Relaxed surfaces of AlTiNbO6 (I4)

Miller indices refer to the conventional cell with roughly a = 10.2 Å, c = 8.8 Å. A slab's termination, or an adsorbate's site, needn't be the most stable one. Unless it was free, the lattice is the bulk crystal's, which may come from another functional.

A (110) slab (8 Al, 8 Nb, 48 O and 8 Ti atoms), relaxed in r2SCAN:
72
Lattice="8.4596 0 0 -3.8094 7.5534 0 0 0 28.5257" pbc="T T F"
O 4.625 2.397 7.33
O -0.656 7.298 7.439
O -2.273 4.916 7.503
Ti 5.846 3.424 8.338
Nb 4.294 0.866 8.355
Al -1.027 5.837 8.476
O 6.099 1.398 9.112
O -0.736 4.022 9.091
O 0.714 6.414 9.181
O 0.361 1.437 9.734
O 2.023 3.976 9.702
O 3.505 6.547 9.724
O 3.277 1.506 9.784
O 4.825 3.923 9.801
O -2.049 6.466 9.838
Al 7.209 0.752 10.41
Nb 0.352 3.257 10.445
Ti 1.933 5.773 10.375
Ti 1.787 0.626 10.943
Al 3.407 3.106 10.859
Nb 4.922 5.645 10.961
O -1.155 2.367 11.492
O 0.413 4.92 11.525
O 2.056 7.475 11.487
O 1.86 2.35 11.622
O 3.368 4.806 11.65
O -3.586 7.425 11.701
O 4.575 2.359 12.103
O -2.267 4.929 12.209
O -0.796 7.365 12.154
Nb 4.752 0.556 12.904
Al -0.621 5.587 12.918
Ti 6.352 3.066 12.99
O -0.695 3.919 13.832
O 0.799 6.402 13.844
O 6.205 1.389 13.91
O -1.554 6.166 14.615
O 3.812 1.144 14.694
O 5.357 3.597 14.682
Ti -0.123 7.052 15.536
Al 5.268 1.961 15.607
Nb -1.644 4.493 15.621
O 5.422 0.195 16.317
O 6.934 2.606 16.372
O 0.046 5.147 16.423
O 8.245 0.142 16.825
O 1.26 2.719 16.903
O 2.775 5.171 16.876
O 2.633 0.034 17.033
O 4.207 2.584 17.001
O 5.748 5.202 17.039
Ti -0.246 1.877 17.582
Nb 2.824 6.936 17.564
Al 1.239 4.44 17.666
Nb 2.75 1.781 18.081
Al -2.575 6.776 18.116
Ti 4.284 4.326 18.151
O 6.696 1.082 18.688
O -0.131 3.604 18.741
O 1.33 6.075 18.725
O 1.121 0.969 18.791
O 2.639 3.597 18.824
O 4.268 6.077 18.802
O 5.405 3.526 19.345
O 3.923 1.154 19.435
O -1.498 6.075 19.414
Al 5.674 1.711 20.05
Nb -1.161 4.224 20.17
Ti 0.425 6.762 20.188
O 5.413 0.184 21.023
O 6.812 2.7 21.087
O 0.058 5.209 21.196

A (112) slab (12 Al, 12 Nb, 72 O and 12 Ti atoms), relaxed in r2SCAN with the first 44 atoms held:
108
Lattice="8.4596 0 0 0 14.4077 0 0 0 26.5405" pbc="T T F"
O 8.087 11.757 11.167
O 2.364 7.603 11.304
O 5.137 11.689 11.297
O 2.408 12.275 11.287
O 4.732 6.873 11.518
O 4.669 2.17 11.584
O 1.912 2.715 11.592
O 7.388 2.651 11.597
Al 4.049 13.058 11.948
Ti 1.139 11.03 11.975
Al 3.77 8.554 12.12
Nb 6.604 10.614 12.1
O 3.078 0.331 12.536
O 0.431 4.535 12.493
O 5.948 4.472 12.455
O 3.165 5.033 12.51
O 5.399 9.29 12.794
O 2.698 9.923 12.798
O 5.48 13.997 12.772
O 8.211 9.872 12.912
Al 1.992 3.766 13.215
Nb 4.843 5.862 13.184
Ti 7.429 3.377 13.31
Nb 4.516 1.342 13.385
O 1.12 11.777 13.742
O 3.917 12.321 13.706
O 3.86 7.614 13.769
O 6.739 11.693 13.828
O 3.367 2.732 14.044
O 6.243 2.132 14.134
O 0.556 2.631 14.089
O 6.278 6.805 14.102
Ti 5.638 13.134 14.413
Nb 2.755 10.997 14.47
Ti 5.255 8.477 14.648
Al 8.152 10.642 14.63
O 1.953 4.553 14.943
O 4.689 0.399 15.08
O 7.462 4.485 15.073
O 4.733 5.071 15.063
O 7.057 14.077 15.295
O 6.995 9.374 15.361
O 1.254 9.854 15.374
O 4.237 9.919 15.369
O 5.769 4.043 7.156
O 0.106 4.968 7.579
O 2.947 4.668 7.681
O 1.961 14.272 7.774
Ti 7.346 3.845 8.209
Al 1.584 5.727 8.227
Nb 4.331 3.57 8.303
O 1.228 7.504 8.344
Al 1.534 1.338 8.63
O 6.485 11.325 8.602
O 3.667 11.84 8.709
O 0.785 11.999 8.824
O 3.138 2.096 8.901
O 0.332 2.6 8.902
O 3.417 6.823 9.114
O 5.877 2.632 9.174
Nb 2.242 13.022 9.179
Ti 5.029 10.923 9.535
Al 7.978 10.932 9.541
Nb 2.187 8.452 9.646
O 7.291 4.534 9.939
O 4.486 4.468 10.029
O 1.585 5.12 9.978
O 1.548 0.393 10.148
O 3.867 9.377 10.069
O 0.941 9.81 10.139
O 3.991 14.013 10.307
O 6.69 9.784 10.421
Ti 3.365 5.902 10.605
Ti 3.166 1.128 10.797
Al 5.865 3.407 10.821
Nb 0.505 3.712 10.756
Al 6.286 5.908 15.713
Ti 3.47 3.88 15.775
Al 6.131 1.315 15.872
Nb 0.485 3.458 15.855
O 2.788 11.838 16.172
O 5.433 7.526 16.298
O 8.306 11.816 16.267
O 7.822 6.723 16.444
O 7.757 2.077 16.575
O 2.072 2.608 16.603
O 4.978 2.65 16.576
O 5.471 12.216 16.58
Al 4.282 10.813 16.979
Nb 7.111 13.132 16.999
Ti 1.367 10.568 17.073
Nb 6.869 8.681 17.302
O 3.434 4.565 17.44
O 6.16 0.431 17.455
O 6.183 5.018 17.579
O 0.685 4.502 17.733
O 8.457 9.582 17.802
O 5.603 9.873 17.823
O 2.869 10.2 17.934
Ti 7.786 5.885 17.976
Al 2.033 3.281 18.29
Nb 5.06 3.444 18.269
Ti 7.761 1.321 18.406
O 8.165 13.842 18.418
O 7.227 7.372 18.805
O 0.79 2.121 18.91
O 6.435 2.53 19.122
O 3.544 2.973 19.246

A (130) slab (16 Al, 16 Nb, 96 O and 16 Ti atoms), relaxed in r2SCAN:
144
Lattice="8.8701 0 0 -4.435 16.1083 0 0 0 29.4275" pbc="T T F"
O 4.415 15.563 7.245
O -1.428 15.727 7.297
O 1.441 15.694 7.38
O 1.445 4.221 7.749
O 4.413 4.37 7.672
O 7.439 4.309 7.838
Ti 7.346 0.349 7.938
Nb 1.459 0.371 7.945
Al 4.435 0.502 8.023
O 5.842 1.86 8.038
O 0.021 1.826 8.063
O 3.008 1.871 8.101
Ti 2.894 3.653 8.54
Al 0.013 3.537 8.649
Nb 5.882 3.649 8.573
O 3.008 16.059 9.742
O -2.999 16.012 9.751
O 0.008 16.101 9.762
O 7.483 3.378 10.044
O 1.4 3.464 10.017
O 4.484 3.477 10.036
O -0.031 9.085 10.446
O 2.999 9.252 10.488
O 5.875 9.164 10.595
O -1.409 13.787 10.817
O 1.463 13.78 10.801
O 4.427 13.849 10.755
Al 4.444 15.831 11.048
Ti -1.548 9.967 11.142
Ti -1.464 15.804 11.149
Nb 1.487 15.85 11.147
Nb 1.447 9.99 11.156
Al 4.438 10.107 11.232
O -3.034 11.446 11.285
O 0.051 11.45 11.303
O 3.036 11.467 11.373
O 0.043 1.513 11.545
O 3.026 1.556 11.549
O 5.86 1.597 11.595
Nb 1.472 2.851 11.804
Al 4.449 2.883 11.758
Ti 7.37 2.947 11.81
Ti 2.94 13.244 11.806
Al 0.019 13.188 11.877
Nb -2.951 13.251 11.897
O -2.968 15.351 12.138
O -0.003 15.306 12.244
O 3.011 15.361 12.163
O 3.014 3.925 12.376
O 5.898 3.946 12.359
O -0.003 3.978 12.436
O -1.437 9.538 12.948
O 1.431 9.489 12.961
O 4.44 9.562 12.972
O -1.41 12.988 13.19
O 1.431 13.04 13.151
O 4.474 12.994 13.225
O 4.429 2.479 13.86
O 1.471 2.552 13.917
O 7.439 2.552 13.919
O -0.019 7.302 13.966
O 5.88 7.246 14.086
O 3.02 7.253 14.069
Nb 5.911 9.339 14.342
Al 0.002 9.377 14.252
Al 0.009 3.642 14.413
Ti 2.944 3.567 14.369
Nb 5.907 3.567 14.425
Ti 2.954 9.348 14.37
O 1.427 4.926 14.628
O 7.456 4.95 14.672
O 4.463 4.954 14.706
O 0.028 11.154 14.722
O -3.008 11.182 14.799
O 3.021 11.158 14.755
Nb 1.472 12.541 15.002
Al 4.444 12.466 15.014
Ti -1.481 6.76 15.058
Nb 1.476 6.769 15.085
Ti -1.491 12.541 15.058
Al 4.437 6.731 15.176
O 1.445 8.862 15.342
O -1.415 8.855 15.359
O 4.416 8.806 15.461
O -2.964 13.556 15.51
O 3.004 13.556 15.509
O -0.006 13.629 15.568
O 0.039 3.114 16.203
O 3.025 3.12 16.237
O 5.866 3.068 16.277
O 0.005 6.546 16.456
O 2.998 6.57 16.48
O 5.866 6.62 16.467
O 4.432 12.13 16.992
O -1.421 12.184 17.052
O 1.463 12.162 17.068
O 4.432 0.802 17.183
O 7.446 0.747 17.264
O 1.467 0.757 17.29
Nb 1.484 2.858 17.53
Al 4.454 2.92 17.551
Ti 7.375 2.865 17.622
Ti 2.935 13.161 17.617
Nb -2.964 13.257 17.624
Al 0.014 13.225 17.669
O 1.425 14.511 17.832
O -1.409 14.552 17.879
O 4.478 14.595 17.883
O 7.471 4.641 18.055
O 1.401 4.662 18.143
O 4.486 4.658 18.124
Al 0.003 6.001 18.195
Ti 2.971 0.304 18.278
Nb 5.922 0.258 18.28
Ti 2.887 6.142 18.286
Nb 5.882 6.118 18.271
Al 0.009 0.277 18.38
O 3.027 2.322 18.611
O 5.898 2.329 18.626
O -0.008 2.26 18.673
O 1.44 6.944 18.833
O -1.436 6.856 18.94
O 4.404 7.023 18.982
O -3.035 12.644 19.411
O 0.049 12.631 19.392
O 3.048 12.731 19.383
O 4.443 0.007 19.665
O 7.443 0.049 19.685
O 1.436 0.096 19.677
Al 4.448 12.571 20.778
Ti -1.541 12.455 20.887
Nb 1.447 12.459 20.855
O -1.427 14.237 21.327
O 1.407 14.248 21.389
O 4.456 14.283 21.365
Al 0 15.606 21.405
Nb -2.976 15.738 21.482
Ti 2.911 15.759 21.49
O 3.004 11.799 21.59
O -2.99 11.887 21.678
O -0.022 11.738 21.756
O 5.876 0.414 22.047
O 3.007 0.381 22.13
O -0.021 0.546 22.182

A (310) slab (16 Al, 16 Nb, 96 O and 16 Ti atoms), relaxed in r2SCAN:
144
Lattice="8.8701 0 0 -4.435 16.1083 0 0 0 31.1649" pbc="T T F"
O 4.406 8.705 7.371
O 1.441 8.626 7.524
O -1.436 8.758 7.539
Ti 2.887 8.674 8.499
Nb 5.876 8.685 8.524
Al 0.009 8.65 8.654
O 5.837 6.946 9.205
O 0.017 6.943 9.253
O 3.002 7.003 9.256
O -1.395 9.38 9.848
O 1.394 9.446 9.77
O 4.488 9.457 9.783
O 3.003 4.741 10.034
Al 4.432 5.883 10.049
O -0.023 4.581 10.097
O 5.874 4.765 10.125
Ti -1.528 5.711 10.077
Nb 1.456 5.735 10.071
O -0.029 15.253 10.583
O -2.992 15.148 10.725
O 3 15.315 10.742
O -2.971 11.28 11.298
O 3.018 11.273 11.311
O -0.013 11.36 11.318
Nb 1.472 10.101 11.547
Al 4.45 10.077 11.499
Ti -1.495 10.154 11.491
O -1.43 6.535 11.731
O 4.443 6.58 11.721
Ti -1.55 15.219 11.697
Nb 1.448 15.234 11.737
O 1.432 6.506 11.769
Al 4.44 15.233 11.865
O 0.038 8.883 12.182
O 3.023 8.916 12.162
O 5.861 8.973 12.181
O 1.433 13.488 12.421
O -1.43 13.525 12.458
O 4.437 13.527 12.497
Al 0.005 7.17 12.898
O -3.031 16.011 12.945
Ti 2.959 7.212 12.997
Nb 5.916 7.234 12.962
O 0.063 15.997 12.992
O 3.033 15.958 13.04
Nb -2.947 12.284 13.133
Ti 2.963 12.256 13.099
Al 0.006 12.363 13.071
O 4.429 11.084 13.38
O -1.422 11.184 13.383
O 1.458 11.202 13.361
O -0.012 5.422 13.892
O 3.02 5.422 13.975
O 5.894 5.398 13.977
O -1.427 7.472 14.07
O 1.459 7.466 14.051
O 4.43 7.486 14.168
O 3.022 1.691 14.532
O 5.907 1.694 14.554
O -0.01 1.796 14.554
Al 4.457 0.502 14.719
Nb 1.476 0.582 14.729
Ti 7.386 0.575 14.721
O 0.031 13.066 14.801
O 3.016 13.053 14.837
O -3.002 13.053 14.891
Ti -1.497 5.597 15.09
Al 4.445 5.63 15.179
Nb 1.479 5.65 15.154
O -1.402 15.421 15.325
O 4.472 15.419 15.344
O 1.429 15.464 15.369
O 1.429 3.866 15.796
O 4.472 3.911 15.821
O 7.468 3.909 15.84
Nb 1.479 13.68 16.011
Al 4.445 13.699 15.986
Ti -1.497 13.733 16.075
O 3.016 6.277 16.328
O 5.868 6.277 16.274
Ti 2.951 2.646 16.444
Nb 5.911 2.64 16.436
Al 0.022 2.72 16.446
O 0.031 6.264 16.364
O 4.425 1.425 16.611
O 1.472 1.527 16.611
O 7.457 1.531 16.633
O 4.43 11.844 16.997
O -1.427 11.858 17.095
O 1.459 11.864 17.114
O -2.976 13.932 17.188
O 3.02 13.908 17.19
O -0.012 13.908 17.273
O -1.422 8.146 17.782
O 1.458 8.128 17.804
O 4.429 8.246 17.785
Nb 5.923 7.046 18.032
O 3.033 3.371 18.125
Al 0.006 6.967 18.094
Ti 2.963 7.074 18.066
O 0.063 3.333 18.172
O 5.839 3.319 18.22
Nb -2.954 12.096 18.203
Ti 2.959 12.118 18.167
Al 0.005 12.16 18.267
O -1.43 5.805 18.707
O 1.433 5.842 18.744
O 4.437 5.803 18.668
O 0.038 10.447 18.983
O 3.023 10.414 19.003
O 5.861 10.357 18.984
Al 4.44 4.097 19.3
Nb 1.448 4.096 19.428
O 4.443 12.75 19.444
O -1.43 12.795 19.434
O 1.432 12.824 19.396
Ti 7.32 4.111 19.468
Nb 1.472 9.229 19.618
Ti -1.495 9.176 19.674
Al 4.45 9.253 19.666
O -0.013 7.97 19.847
O 3.018 8.057 19.854
O 5.899 8.05 19.867
O 3 4.015 20.423
O 5.878 4.181 20.44
O -0.029 4.077 20.582
O -2.996 14.565 21.04
Al 4.432 13.447 21.116
Ti -1.528 13.619 21.087
Nb 1.456 13.595 21.094
O 3.003 14.589 21.131
O -0.023 14.749 21.068
O -1.395 9.95 21.317
O 1.394 9.884 21.395
O 4.488 9.873 21.382
O 3.002 12.327 21.909
O 0.017 12.387 21.912
O -3.034 12.384 21.96
Al 0.009 10.68 22.511
Nb 5.876 10.645 22.641
Ti 2.887 10.656 22.666
O -1.436 10.572 23.626
O 1.441 10.704 23.641
O 4.406 10.624 23.793

A (100) slab (8 Al, 8 Nb, 48 O and 8 Ti atoms), relaxed in r2SCAN with the first 36 atoms held:
72
Lattice="8.8701 0 0 0 10.1878 0 0 0 25.8733" pbc="T T F"
O 3.014 8.522 10.802
O 5.865 8.501 10.846
O 0.018 8.551 10.778
Al 0.002 1.708 11.866
Nb 5.906 1.733 11.852
Ti 2.934 1.805 11.877
O 4.453 0.388 12.026
O 1.454 2.929 11.974
O 7.44 2.925 11.995
O 4.429 3 12.016
O 7.449 0.412 12.056
O 1.43 0.456 12.076
Nb 1.471 8.725 12.123
Al 4.437 8.711 12.098
Ti 7.369 8.7 12.195
O 4.429 6.72 12.484
O 1.454 6.678 12.554
O 7.44 6.699 12.559
O 3.005 8.583 13.315
O 5.889 8.604 13.319
O 8.864 8.562 13.389
Ti 2.934 6.582 13.678
O 5.865 4.637 13.797
O 0.018 4.706 13.847
O 3.014 4.682 13.817
Al 0.002 6.57 13.775
Nb 5.906 6.556 13.75
O 8.864 2.094 13.857
O 3.005 2.169 13.879
O 5.889 2.165 13.9
Ti 7.369 3.289 13.996
Nb 1.471 3.361 14.021
Al 4.437 3.385 14.007
O 1.43 6.781 15.027
O 4.453 6.731 15.096
O 7.449 6.76 15.072
O 8.846 1.903 7.502
O 5.875 1.735 7.573
O 2.993 1.85 7.638
Ti 7.318 1.449 8.511
O 1.406 9.755 8.548
Nb 1.449 1.45 8.572
O 4.42 7.245 8.598
O 7.435 7.399 8.608
O 4.456 9.744 8.608
O 7.438 9.784 8.603
Al 4.435 1.377 8.658
O 1.448 7.398 8.679
Ti 2.91 8.315 8.942
Nb 5.898 8.342 8.966
Al 0 8.492 8.953
O 3.032 1.626 10.021
O 0.046 1.668 10.017
O 5.836 1.697 9.951
O 1.401 3.397 15.922
O 4.481 3.426 15.856
O 7.467 3.468 15.852
Al 4.435 6.79 16.92
Nb 1.463 6.939 16.907
Ti 7.346 6.967 16.931
Al 0 3.717 17.215
O 5.883 7.884 17.194
Nb 5.884 3.644 17.301
O 0.021 5.538 17.265
O 3.003 5.497 17.271
O 5.841 5.527 17.325
O 3 7.882 17.266
O 8.855 8.037 17.275
Ti 2.883 3.645 17.363
O 7.428 3.244 18.235
O 1.44 3.359 18.3
O 4.411 3.191 18.371

A (121) slab (12 Al, 12 Nb, 72 O and 12 Ti atoms), relaxed in r2SCAN with the first 42 atoms held:
108
Lattice="8.4596 0 0 1.4842 13.4263 0 0 0 26.9193" pbc="T T F"
Al 2.929 6.109 11.332
O 6.886 13.166 11.309
O 3.019 4.213 11.424
O 5.85 8.321 11.443
O 8.661 8.413 11.504
Ti 4.263 9.379 11.655
Al 7.285 9.668 11.932
O 2.782 10.688 12.12
O 6.965 1.427 12.222
O 5.724 10.69 12.194
O 4.558 5.935 12.315
Ti 8.606 13.005 12.375
Ti 4.414 3.934 12.624
O 8.459 10.943 12.623
O 4.562 2.024 12.722
O 7.37 6.148 12.869
O 1.858 6.271 12.851
Nb 5.763 7.231 13.06
Ti 8.757 7.56 13.344
O 4.296 8.486 13.536
O 7.246 8.632 13.524
O 1.566 12.767 13.643
Nb 1.677 10.818 13.684
O 6.154 3.814 13.763
Nb 6.001 1.85 14.031
O 1.567 8.809 14.025
O 7.657 13.34 14.144
O 3.396 4.1 14.227
O 8.872 4.061 14.175
Al 7.311 5.111 14.441
Nb 1.914 5.437 14.655
O 5.899 6.351 14.897
O 8.738 6.469 14.922
Al 3.208 8.67 15.041
O 3.112 10.55 14.972
O 7.728 1.642 15.099
O 3.076 6.792 15.362
Al 9.063 13.161 15.384
O 2.04 1.947 15.495
O 9.154 11.265 15.477
O 4.852 2.039 15.557
Ti 0.454 3.005 15.708
O 2.43 1.291 7.422
O 8.061 1.802 7.559
Al 1.288 2.526 8.078
O 8.636 12.253 8.088
O 5.531 3.755 8.197
O 1.653 7.045 8.178
O 2.585 3.743 8.292
Ti 7.096 3.002 8.645
O 8.624 4.072 8.584
O 8.37 8.835 8.63
Ti 1.668 5.423 8.84
O 2.761 12.498 8.782
Ti 2.786 0.455 8.935
O 5.616 12.593 8.872
Nb 8.178 0.182 8.95
Ti 8.454 10.611 8.968
O 1.129 1.5 9.548
Nb 4.137 3.802 9.558
O 3.537 5.65 9.559
O 6.728 1.491 9.659
O 1.599 10.177 9.78
O 3.953 1.83 9.871
Nb 1.236 8.135 9.863
O 4.221 10.417 10.127
O 7.239 10.581 10.258
O 1.184 6.162 10.422
Al 2.72 11.543 10.442
Nb 5.592 11.924 10.672
O 9.623 12.682 10.717
O 5.539 3.521 10.873
O 2.985 7.99 10.865
O 4.005 12.853 10.937
Al 5.467 1.597 11.056
Al 3.412 3.207 15.984
O 1.926 4.343 16.243
O 4.847 8.582 16.167
O 7.466 4.325 16.264
Ti 4.732 6.281 16.399
O 2.211 12.945 16.359
O 4.639 4.507 16.703
Ti 2.049 10.964 16.748
O 5.095 13.195 16.769
O 2.392 9.089 16.863
O 7.969 13.296 16.897
Nb 1.91 0.761 17.249
Ti 4.831 1.177 17.4
O 0.442 2.017 17.553
O 3.349 2.247 17.604
O 6.238 6.401 17.571
Nb 4.169 9.017 17.802
O 3.91 10.917 17.876
O 6.131 2.459 17.992
O 3.763 6.964 17.964
Nb 6.494 4.414 18.074
O 9.453 11.215 18.235
Al 5.087 12.282 18.382
Nb 8.058 12.447 18.586
O 6.559 11.293 18.708
Al 7.674 2.023 18.814
O 4.838 0.236 18.943
O 3.653 13.333 18.853
Al 5.187 6.749 19.029
O 7.822 3.765 19.182
O 5.189 8.48 19.307
O 7.447 0.443 19.518
O 5.508 5.145 19.561
